Relaxed structures: Fm-3m Au(111) on Pca21 HfO2(110)

10 cells of Au(111) on 2 of HfO2(110), with [1-21] along [001]; the film is strained by +0.0% and −0.4% in the plane and +0.2% along its normal. The learned potential PET-MAD placed the film on the substrate, for up to three pairs of terminations. DFT then relaxed up to 6 Å on each side of the interface, with the rest of the substrate held and the rest of the film rigid, and the same atoms of each slab alone.

The interface (Au50Hf40O80), relaxed in r2SCAN+rVV10:
170
Lattice="5.0371 0 0 0 14.4806 0 0 0 43.2" pbc="T T F"
O 3.401 0.472 7.339
O 1.214 3.314 7.307
O 3.401 7.713 7.339
O 1.214 10.554 7.307
O 3.82 3.242 7.483
O 3.82 10.482 7.483
Hf 4.978 1.577 7.784
Hf 0.032 4.904 7.75
O 0.848 6.813 7.83
Hf 4.978 8.818 7.784
Hf 0.032 12.144 7.75
O 0.848 14.053 7.83
O 3.265 5.319 8.642
O 3.265 12.559 8.642
Hf 2.527 3.36 9.06
Hf 2.541 7.155 9.083
Hf 2.527 10.6 9.06
Hf 2.541 14.396 9.083
O 1.272 1.675 9.409
O 1.272 8.915 9.409
O 3.815 1.631 9.518
O 0.751 4.509 9.51
O 3.815 8.872 9.518
O 0.751 11.749 9.51
O 3.223 3.944 10.931
O 1.259 6.786 10.883
O 3.223 11.184 10.931
O 1.259 14.026 10.883
O 3.778 6.698 11.024
O 3.778 13.939 11.024
Hf 0.021 1.244 11.196
Hf 0.021 8.484 11.196
Hf 5.015 5.037 11.343
Hf 5.015 12.277 11.343
O 0.703 3.073 11.793
O 0.703 10.313 11.793
O 3.213 1.577 12.237
O 3.213 8.817 12.237
Hf 2.522 6.875 12.743
Hf 2.522 14.115 12.743
Hf 2.522 3.377 12.87
Hf 2.522 10.617 12.87
O 1.261 5.201 13.016
O 1.261 12.441 13.016
O 0.694 0.687 13.091
O 3.779 5.086 13.126
O 0.694 7.927 13.091
O 3.779 12.326 13.126
O 1.261 3.036 14.532
O 1.261 10.276 14.532
O 3.213 0.195 14.567
O 3.779 2.921 14.642
O 3.213 7.435 14.567
O 3.779 10.162 14.642
Hf 0.003 4.745 14.788
Hf 0.003 11.985 14.788
Hf 0.003 1.247 14.915
Hf 0.003 8.488 14.915
O 0.694 6.545 15.421
O 0.694 13.785 15.421
O 3.213 5.05 15.854
O 3.213 12.291 15.854
Hf 2.522 3.107 16.36
Hf 2.522 10.348 16.36
Hf 2.522 6.85 16.488
Hf 2.522 14.091 16.488
O 1.261 1.434 16.633
O 1.261 8.674 16.633
O 3.779 1.319 16.744
O 0.694 4.16 16.708
O 3.779 8.559 16.744
O 0.694 11.401 16.708
O 1.261 6.509 18.149
O 1.261 13.749 18.149
O 3.213 3.668 18.184
O 3.213 10.908 18.184
O 3.779 6.394 18.259
O 3.779 13.635 18.259
Hf 0.003 0.978 18.405
Hf 0.003 8.218 18.405
Hf 0.003 4.721 18.532
Hf 0.003 11.961 18.532
O 0.691 2.779 19.026
O 0.693 10.016 19.029
O 3.213 1.279 19.473
O 3.214 8.52 19.48
Hf 2.508 6.566 19.956
Hf 2.509 13.807 19.954
Hf 2.527 3.095 20.081
Hf 2.523 10.334 20.091
O 1.254 12.15 20.245
O 0.704 0.404 20.338
O 1.254 4.907 20.252
O 0.7 7.638 20.345
O 3.777 4.795 20.389
O 3.774 12.032 20.381
O 1.274 2.756 21.749
O 3.77 2.65 21.84
O 3.234 7.063 21.794
O 1.265 10.006 21.758
O 3.251 14.319 21.79
O 3.767 9.878 21.863
Hf 5.03 4.437 22.12
Hf 5.033 11.69 22.11
Hf 5.023 0.977 22.181
Hf 5.015 8.212 22.183
O 0.704 6.239 22.682
O 0.717 13.491 22.659
O 3.28 4.753 23.308
O 3.288 12.003 23.26
Hf 2.474 2.782 23.51
Hf 2.479 10.039 23.537
Hf 2.477 6.649 23.62
Hf 2.494 13.889 23.607
O 1.283 1.113 23.734
O 1.282 8.378 23.729
O 3.723 1.07 23.939
O 0.758 3.779 23.946
O 3.723 8.264 23.95
O 0.794 11.108 23.942
Au 0.876 11.968 26.111
Au 0.93 3.318 26.232
Au 3.477 4.754 26.236
Au 0.912 0.317 26.307
Au 3.478 1.861 26.3
Au 1.017 6.196 26.279
Au 3.556 7.591 26.321
Au 3.42 10.505 26.319
Au 3.412 13.372 26.313
Au 0.969 9.076 26.351
Au 1.732 1.849 28.614
Au 4.274 3.273 28.637
Au 4.253 0.378 28.683
Au 1.76 4.708 28.679
Au 4.298 6.164 28.667
Au 1.778 7.613 28.691
Au 4.29 9.077 28.684
Au 1.76 10.532 28.673
Au 4.309 11.959 28.669
Au 1.736 13.393 28.655
Au 2.587 0.376 31.023
Au 0.068 1.824 31.023
Au 2.587 3.272 31.023
Au 0.068 4.72 31.023
Au 2.587 6.168 31.023
Au 0.068 7.616 31.023
Au 2.587 9.064 31.023
Au 0.068 10.512 31.023
Au 2.587 11.96 31.023
Au 0.068 13.409 31.023
Au 0.907 0.371 33.4
Au 3.426 1.819 33.4
Au 0.907 3.267 33.4
Au 3.426 4.715 33.4
Au 0.907 6.163 33.4
Au 3.426 7.612 33.4
Au 0.907 9.06 33.4
Au 3.426 10.508 33.4
Au 0.907 11.956 33.4
Au 3.426 13.404 33.4
Au 4.264 0.372 35.835
Au 1.746 1.82 35.835
Au 4.264 3.268 35.835
Au 1.746 4.716 35.835
Au 4.264 6.164 35.835
Au 1.746 7.612 35.835
Au 4.264 9.06 35.835
Au 1.746 10.508 35.835
Au 4.264 11.956 35.835
Au 1.746 13.404 35.835

The strained slab of Fm-3m Au(111) alone (Au50), relaxed in r2SCAN+rVV10:
50
Lattice="5.0371 0 0 0 14.4806 0 0 0 23.04" pbc="T T F"
Au 0.93 0.367 6.763
Au 3.449 1.815 6.763
Au 0.931 3.263 6.763
Au 3.45 4.711 6.763
Au 0.932 6.158 6.763
Au 3.451 7.607 6.764
Au 0.932 9.055 6.764
Au 3.449 10.504 6.763
Au 0.929 11.951 6.764
Au 3.448 13.399 6.763
Au 4.286 0.371 9.169
Au 1.767 1.819 9.169
Au 4.287 3.267 9.169
Au 1.769 4.715 9.17
Au 4.287 6.163 9.169
Au 1.768 7.611 9.169
Au 4.286 9.059 9.169
Au 1.768 10.507 9.17
Au 4.287 11.956 9.17
Au 1.768 13.404 9.169
Au 2.607 0.375 11.527
Au 0.088 1.823 11.527
Au 2.607 3.271 11.527
Au 0.088 4.719 11.527
Au 2.607 6.167 11.527
Au 0.088 7.615 11.527
Au 2.607 9.063 11.527
Au 0.088 10.511 11.527
Au 2.607 11.959 11.527
Au 0.088 13.407 11.527
Au 0.927 0.37 13.904
Au 3.446 1.818 13.904
Au 0.927 3.266 13.904
Au 3.446 4.714 13.904
Au 0.927 6.162 13.904
Au 3.446 7.61 13.904
Au 0.927 9.058 13.904
Au 3.446 10.507 13.904
Au 0.927 11.955 13.904
Au 3.446 13.403 13.904
Au 4.284 0.371 16.339
Au 1.766 1.819 16.339
Au 4.284 3.267 16.339
Au 1.766 4.715 16.339
Au 4.284 6.163 16.339
Au 1.766 7.611 16.339
Au 4.284 9.059 16.339
Au 1.766 10.507 16.339
Au 4.284 11.955 16.339
Au 1.766 13.403 16.339

The interface (Au50Hf40O80), relaxed in r2SCAN+rVV10:
170
Lattice="5.0371 0 0 0 14.4806 0 0 0 43.2" pbc="T T F"
O 2.795 5.448 6.843
O 2.795 12.689 6.843
Hf 2.341 3.586 7.609
Hf 2.341 10.826 7.609
O 1.345 1.646 7.73
O 3.802 1.599 7.728
O 3.802 8.839 7.728
O 1.345 8.886 7.73
Hf 2.594 7.216 7.777
Hf 2.594 14.456 7.777
O 0.573 4.338 7.889
O 0.573 11.579 7.889
O 1.236 6.777 9.23
O 1.236 14.017 9.23
O 3.14 4.017 9.315
O 3.14 11.258 9.315
Hf 0.006 1.331 9.353
O 3.785 6.713 9.384
Hf 0.006 8.572 9.353
O 3.785 13.953 9.384
Hf 0.004 5.002 9.671
Hf 0.004 12.242 9.671
O 0.665 3.06 10.192
O 0.665 10.3 10.192
O 3.188 1.602 10.547
O 3.188 8.843 10.547
Hf 2.492 6.926 11.129
Hf 2.492 14.167 11.129
Hf 2.506 3.368 11.26
Hf 2.506 10.608 11.26
O 0.689 0.696 11.436
O 1.266 5.207 11.383
O 0.689 7.936 11.436
O 1.266 12.447 11.383
O 3.778 5.075 11.485
O 3.778 12.315 11.485
O 3.213 0.195 12.933
O 1.261 3.036 12.898
O 3.213 7.435 12.933
O 1.261 10.276 12.898
O 3.779 2.921 13.008
O 3.779 10.162 13.008
Hf 0.003 4.745 13.154
Hf 0.003 11.985 13.154
Hf 0.003 1.247 13.281
Hf 0.003 8.488 13.281
O 0.694 6.545 13.787
O 0.694 13.785 13.787
O 3.213 5.05 14.22
O 3.213 12.291 14.22
Hf 2.522 3.107 14.726
Hf 2.522 10.348 14.726
Hf 2.522 6.85 14.854
Hf 2.522 14.091 14.854
O 1.261 1.434 14.999
O 1.261 8.674 14.999
O 3.779 1.319 15.11
O 0.694 4.16 15.074
O 3.779 8.559 15.11
O 0.694 11.401 15.074
O 1.261 6.509 16.515
O 1.261 13.749 16.515
O 3.213 3.668 16.55
O 3.779 6.394 16.625
O 3.213 10.908 16.55
O 3.779 13.635 16.625
Hf 0.003 0.978 16.771
Hf 0.003 8.218 16.771
Hf 0.003 4.721 16.898
Hf 0.003 11.961 16.898
O 0.694 2.778 17.405
O 0.694 10.018 17.405
O 3.213 1.283 17.837
O 3.213 8.523 17.837
Hf 2.522 6.581 18.343
Hf 2.522 13.821 18.343
Hf 2.522 3.083 18.471
Hf 2.522 10.323 18.471
O 1.261 4.907 18.616
O 1.261 12.147 18.616
O 0.694 0.393 18.691
O 3.779 4.792 18.727
O 0.694 7.634 18.691
O 3.779 12.032 18.727
O 1.261 2.733 20.128
O 1.261 9.981 20.135
O 3.781 2.617 20.248
O 3.191 7.151 20.179
O 3.778 9.865 20.247
O 3.198 14.386 20.184
Hf 5.033 4.444 20.364
Hf 5.034 11.689 20.372
Hf 5.029 0.934 20.5
Hf 5.025 8.181 20.493
O 0.643 6.237 21.049
O 0.662 13.475 21.048
O 3.17 4.755 21.392
O 3.189 11.996 21.426
Hf 2.527 2.836 21.997
Hf 2.529 10.076 22.003
O 1.267 1.12 22.247
Hf 2.521 6.51 22.161
O 1.268 8.351 22.233
Hf 2.526 13.756 22.183
O 0.647 3.828 22.288
O 0.658 11.061 22.31
O 3.769 1.054 22.405
O 3.765 8.301 22.381
O 3.158 3.507 23.744
O 1.243 6.16 23.792
O 3.806 6.174 23.778
Hf 0.053 7.787 23.838
O 3.164 10.724 23.772
O 1.25 13.422 23.783
O 3.826 13.41 23.819
Hf 0.069 0.57 23.873
Hf 4.915 4.374 24.014
Hf 4.914 11.609 24.035
O 0.444 2.444 24.641
O 0.428 9.603 24.654
Au 3.205 13.233 26.626
Au 3.23 1.566 26.729
Au 3.26 4.559 26.742
Au 0.71 5.972 26.67
Au 3.272 7.44 26.688
Au 0.77 8.863 26.734
Au 3.209 10.396 26.714
Au 0.687 0.166 26.765
Au 0.779 3.092 26.751
Au 0.686 11.843 26.791
Au 4.037 0.196 29.134
Au 1.517 1.648 29.126
Au 4.021 3.092 29.106
Au 1.492 4.532 29.088
Au 4.014 6.003 29.141
Au 1.497 7.461 29.072
Au 4.017 8.895 29.091
Au 1.509 10.339 29.121
Au 4.025 11.784 29.123
Au 1.548 13.237 29.156
Au 2.332 0.204 31.474
Au 4.851 1.652 31.474
Au 2.332 3.1 31.474
Au 4.851 4.548 31.474
Au 2.332 5.996 31.474
Au 4.851 7.444 31.474
Au 2.332 8.892 31.474
Au 4.851 10.34 31.474
Au 2.332 11.788 31.474
Au 4.851 13.236 31.474
Au 0.653 0.199 33.852
Au 3.171 1.647 33.852
Au 0.653 3.095 33.852
Au 3.171 4.543 33.852
Au 0.653 5.991 33.852
Au 3.171 7.439 33.852
Au 0.653 8.887 33.852
Au 3.171 10.335 33.852
Au 0.653 11.783 33.852
Au 3.171 13.231 33.852
Au 4.01 0.2 36.286
Au 1.491 1.648 36.286
Au 4.01 3.096 36.286
Au 1.491 4.544 36.286
Au 4.01 5.992 36.286
Au 1.491 7.44 36.286
Au 4.01 8.888 36.286
Au 1.491 10.336 36.286
Au 4.01 11.784 36.286
Au 1.491 13.232 36.286
